Relaxed structures from a DFT study of the surface groups on GaN(10-10), with one F on each top Ga and one H on each top N

They can include metastable forms, forms that only their symmetry keeps from distorting, and reference structures, such as a clean host or a free molecule. Many lattices were held, and may come from another functional. Learned potentials proposed many of the starting structures, and made any amorphous part.

A slab (12 F, 48 Ga, 12 H and 48 N atoms), relaxed in r2SCAN+rVV10 with the first 60 atoms held:
120
Lattice="10.8451 0 0 -4.9375 9.0948 0 0 0 22" pbc="T T F"
F 1.775 0.061 4.75
F 4.566 1.577 4.75
F 7.358 3.093 4.75
F -0.695 4.609 4.75
F 2.098 6.124 4.75
F 4.89 7.641 4.75
H 8.356 1.256 5.396
H 0.303 2.772 5.396
H 3.095 4.287 5.396
H 5.887 5.803 5.396
H -2.166 7.319 5.396
H 0.626 8.835 5.396
Ga 1.409 0.735 6.344
N 8.537 0.923 6.349
Ga 4.201 2.25 6.344
N 0.484 2.439 6.349
Ga 6.993 3.766 6.344
N 3.276 3.954 6.349
Ga -1.06 5.282 6.344
N 6.068 5.47 6.349
Ga 1.732 6.798 6.344
N -1.985 6.986 6.349
Ga 4.524 8.314 6.344
N 0.807 8.502 6.349
Ga 6.811 0.772 7.228
Ga -1.242 2.288 7.228
Ga 1.55 3.803 7.228
Ga 4.343 5.319 7.228
Ga -3.711 6.835 7.228
Ga -0.918 8.351 7.228
N 3.098 0.953 7.27
N 5.89 2.469 7.27
N -2.163 3.984 7.27
N 0.629 5.5 7.27
N 3.421 7.016 7.27
N -4.632 8.532 7.27
Ga 0 0 9.095
N 7.122 0.199 9.062
Ga 2.792 1.516 9.095
N -0.931 1.714 9.061
Ga 5.585 3.031 9.095
N 1.862 3.23 9.061
Ga -2.469 4.547 9.095
N 4.654 4.746 9.062
Ga 0.324 6.063 9.095
N -3.399 6.262 9.062
Ga 3.116 7.579 9.095
N -0.607 7.777 9.061
Ga 5.423 0 9.987
N 1.7 0.198 10.014
Ga 8.214 1.516 9.988
N 4.492 1.714 10.014
Ga 0.162 3.032 9.987
N 7.284 3.23 10.015
Ga 2.954 4.548 9.987
N -0.769 4.745 10.014
Ga 5.746 6.063 9.988
N 2.023 6.261 10.014
Ga -2.307 7.579 9.987
N 4.816 7.777 10.014
N 8.519 0.955 11.823
N 0.466 2.471 11.823
N 3.258 3.986 11.823
N 6.05 5.503 11.824
N -2.003 7.019 11.823
N 0.789 8.534 11.823
Ga 1.397 0.757 11.852
Ga 4.189 2.273 11.853
Ga 6.98 3.788 11.854
Ga -1.072 5.305 11.853
Ga 1.721 6.82 11.853
Ga 4.511 8.335 11.853
Ga 6.819 0.756 12.747
Ga -1.233 2.274 12.746
Ga 1.557 3.788 12.747
Ga 4.351 5.303 12.747
Ga -3.702 6.821 12.746
Ga -0.911 8.335 12.747
N 3.096 0.956 12.783
N 5.889 2.471 12.784
N -2.165 3.987 12.783
N 0.628 5.503 12.783
N 3.42 7.018 12.784
N -4.633 8.535 12.783
Ga -0.007 0.013 14.62
N 7.125 0.194 14.575
Ga 2.785 1.527 14.621
N -0.928 1.711 14.574
Ga 5.578 3.044 14.622
N 1.862 3.225 14.575
Ga -2.476 4.56 14.621
N 4.656 4.741 14.575
Ga 0.316 6.075 14.621
N -3.397 6.258 14.574
Ga 3.109 7.591 14.621
N -0.606 7.772 14.575
N 1.717 0.164 15.504
Ga 8.229 1.492 15.505
N 4.51 1.679 15.504
Ga 0.173 3.007 15.507
N 7.303 3.196 15.504
Ga 2.966 4.521 15.505
N -0.751 4.712 15.505
Ga 5.76 6.039 15.505
N 2.042 6.227 15.504
Ga -2.295 7.555 15.507
N 4.834 7.743 15.504
Ga 0.498 9.069 15.505
H 1.534 0.502 16.457
H 4.327 2.016 16.456
H 7.12 3.533 16.457
H -0.935 5.05 16.457
H 1.859 6.564 16.456
H 4.651 8.081 16.457
F 8.6 0.808 17.103
F 0.544 2.322 17.105
F 3.338 3.838 17.104
F 6.132 5.355 17.103
F -1.924 6.87 17.105
F 0.869 8.386 17.104

A slab (12 F, 48 Ga, 12 H and 48 N atoms), relaxed in rev-vdW-DF2 with the first 60 atoms held:
120
Lattice="10.8451 0 0 -4.9375 9.0948 0 0 0 22" pbc="T T F"
F 1.775 0.061 4.75
F 4.566 1.577 4.75
F 7.358 3.093 4.75
F -0.695 4.609 4.75
F 2.098 6.124 4.75
F 4.89 7.641 4.75
H 8.356 1.256 5.396
H 0.303 2.772 5.396
H 3.095 4.287 5.396
H 5.887 5.803 5.396
H -2.166 7.319 5.396
H 0.626 8.835 5.396
Ga 1.409 0.735 6.344
N 8.537 0.923 6.349
Ga 4.201 2.25 6.344
N 0.484 2.439 6.349
Ga 6.993 3.766 6.344
N 3.276 3.954 6.349
Ga -1.06 5.282 6.344
N 6.068 5.47 6.349
Ga 1.732 6.798 6.344
N -1.985 6.986 6.349
Ga 4.524 8.314 6.344
N 0.807 8.502 6.349
Ga 6.811 0.772 7.228
Ga -1.242 2.288 7.228
Ga 1.55 3.803 7.228
Ga 4.343 5.319 7.228
Ga -3.711 6.835 7.228
Ga -0.918 8.351 7.228
N 3.098 0.953 7.27
N 5.89 2.469 7.27
N -2.163 3.984 7.27
N 0.629 5.5 7.27
N 3.421 7.016 7.27
N -4.632 8.532 7.27
Ga 0 0 9.095
N 7.122 0.199 9.062
Ga 2.792 1.516 9.095
N -0.931 1.714 9.061
Ga 5.585 3.031 9.095
N 1.862 3.23 9.061
Ga -2.469 4.547 9.095
N 4.654 4.746 9.062
Ga 0.324 6.063 9.095
N -3.399 6.262 9.062
Ga 3.116 7.579 9.095
N -0.607 7.777 9.061
Ga 5.423 0 9.987
N 1.7 0.198 10.014
Ga 8.214 1.516 9.988
N 4.492 1.714 10.014
Ga 0.162 3.032 9.987
N 7.284 3.23 10.015
Ga 2.954 4.548 9.987
N -0.769 4.745 10.014
Ga 5.746 6.063 9.988
N 2.023 6.261 10.014
Ga -2.307 7.579 9.987
N 4.816 7.777 10.014
N 8.519 0.956 11.835
N 0.465 2.472 11.834
N 3.258 3.988 11.834
N 6.05 5.504 11.835
N -2.003 7.02 11.834
N 0.789 8.535 11.834
Ga 1.397 0.755 11.864
Ga 4.19 2.271 11.864
Ga 6.982 3.787 11.865
Ga -1.071 5.303 11.864
Ga 1.721 6.819 11.864
Ga 4.513 8.334 11.864
Ga 6.82 0.754 12.773
N 3.096 0.956 12.807
Ga -1.232 2.27 12.773
N 5.888 2.472 12.808
Ga 1.559 3.786 12.773
N -2.165 3.987 12.807
Ga 4.352 5.302 12.773
N 0.627 5.503 12.807
Ga -3.701 6.818 12.773
N 3.42 7.019 12.807
Ga -0.909 8.333 12.773
N -4.633 8.535 12.807
N 7.123 0.196 14.612
N -0.929 1.712 14.612
N 1.863 3.228 14.612
N 4.655 4.744 14.612
N -3.398 6.259 14.612
N -0.606 7.775 14.612
Ga -0.005 0.01 14.652
Ga 2.787 1.526 14.652
Ga 5.578 3.042 14.653
Ga -2.474 4.558 14.653
Ga 0.318 6.074 14.652
Ga 3.11 7.59 14.652
N 1.717 0.167 15.553
Ga 8.228 1.491 15.56
N 4.508 1.684 15.553
Ga 0.175 3.007 15.56
N 7.301 3.199 15.553
Ga 2.967 4.523 15.56
N -0.752 4.715 15.553
Ga 5.759 6.039 15.559
N 2.04 6.231 15.553
Ga -2.293 7.554 15.56
N 4.832 7.747 15.553
Ga 0.498 9.071 15.56
H 1.527 0.517 16.51
H 4.319 2.033 16.511
H 7.111 3.548 16.511
H -0.941 5.064 16.511
H 1.85 6.58 16.511
H 4.642 8.096 16.51
F 8.6 0.806 17.173
F 0.547 2.32 17.173
F 3.339 3.837 17.173
F 6.132 5.353 17.173
F -1.921 6.869 17.173
F 0.871 8.386 17.173

A slab (12 F, 48 Ga, 12 H and 48 N atoms), relaxed in PBEsol with the first 60 atoms held:
120
Lattice="10.8451 0 0 -4.9375 9.0948 0 0 0 22" pbc="T T F"
F 1.775 0.061 4.75
F 4.566 1.577 4.75
F 7.358 3.093 4.75
F -0.695 4.609 4.75
F 2.098 6.124 4.75
F 4.89 7.641 4.75
H 8.356 1.256 5.396
H 0.303 2.772 5.396
H 3.095 4.287 5.396
H 5.887 5.803 5.396
H -2.166 7.319 5.396
H 0.626 8.835 5.396
Ga 1.409 0.735 6.344
N 8.537 0.923 6.349
Ga 4.201 2.25 6.344
N 0.484 2.439 6.349
Ga 6.993 3.766 6.344
N 3.276 3.954 6.349
Ga -1.06 5.282 6.344
N 6.068 5.47 6.349
Ga 1.732 6.798 6.344
N -1.985 6.986 6.349
Ga 4.524 8.314 6.344
N 0.807 8.502 6.349
Ga 6.811 0.772 7.228
Ga -1.242 2.288 7.228
Ga 1.55 3.803 7.228
Ga 4.343 5.319 7.228
Ga -3.711 6.835 7.228
Ga -0.918 8.351 7.228
N 3.098 0.953 7.27
N 5.89 2.469 7.27
N -2.163 3.984 7.27
N 0.629 5.5 7.27
N 3.421 7.016 7.27
N -4.632 8.532 7.27
Ga 0 0 9.095
N 7.122 0.199 9.062
Ga 2.792 1.516 9.095
N -0.931 1.714 9.061
Ga 5.585 3.031 9.095
N 1.862 3.23 9.061
Ga -2.469 4.547 9.095
N 4.654 4.746 9.062
Ga 0.324 6.063 9.095
N -3.399 6.262 9.062
Ga 3.116 7.579 9.095
N -0.607 7.777 9.061
Ga 5.423 0 9.987
N 1.7 0.198 10.014
Ga 8.214 1.516 9.988
N 4.492 1.714 10.014
Ga 0.162 3.032 9.987
N 7.284 3.23 10.015
Ga 2.954 4.548 9.987
N -0.769 4.745 10.014
Ga 5.746 6.063 9.988
N 2.023 6.261 10.014
Ga -2.307 7.579 9.987
N 4.816 7.777 10.014
Ga 1.396 0.759 11.849
N 8.519 0.955 11.822
Ga 4.188 2.274 11.85
N 0.466 2.471 11.822
N 3.258 3.987 11.822
Ga -1.073 5.306 11.849
N 6.05 5.503 11.822
Ga 1.72 6.821 11.85
N -2.003 7.019 11.822
Ga 4.511 8.337 11.849
N 0.789 8.534 11.822
Ga 6.98 3.79 11.85
Ga 6.819 0.757 12.745
Ga -1.234 2.274 12.745
Ga 1.558 3.789 12.744
Ga 4.35 5.305 12.745
Ga -3.703 6.821 12.745
Ga -0.911 8.337 12.744
N 3.096 0.956 12.778
N 5.888 2.471 12.778
N -2.165 3.988 12.778
N 0.627 5.503 12.778
N 3.419 7.019 12.778
N -4.633 8.535 12.777
Ga -0.007 0.013 14.611
N 7.123 0.196 14.572
Ga 2.785 1.529 14.611
N -0.93 1.712 14.572
Ga 5.577 3.044 14.612
N 1.862 3.228 14.572
Ga -2.476 4.561 14.611
N 4.654 4.744 14.572
Ga 0.316 6.076 14.611
N -3.399 6.26 14.572
Ga 3.108 7.592 14.612
N -0.607 7.776 14.572
N 1.716 0.169 15.499
Ga 8.225 1.496 15.502
N 4.508 1.684 15.499
Ga 0.172 3.012 15.502
N 7.3 3.2 15.499
Ga 2.964 4.527 15.502
N -0.753 4.716 15.499
Ga 5.756 6.043 15.502
N 2.039 6.232 15.499
Ga -2.297 7.559 15.502
N 4.831 7.748 15.498
Ga 0.495 9.074 15.502
H 1.519 0.53 16.452
H 4.311 2.045 16.453
H 7.104 3.561 16.453
H -0.949 5.078 16.453
H 1.843 6.593 16.453
H 4.635 8.109 16.452
F 8.605 0.795 17.095
F 0.552 2.311 17.095
F 3.344 3.827 17.095
F 6.136 5.343 17.095
F -1.916 6.859 17.095
F 0.876 8.374 17.095
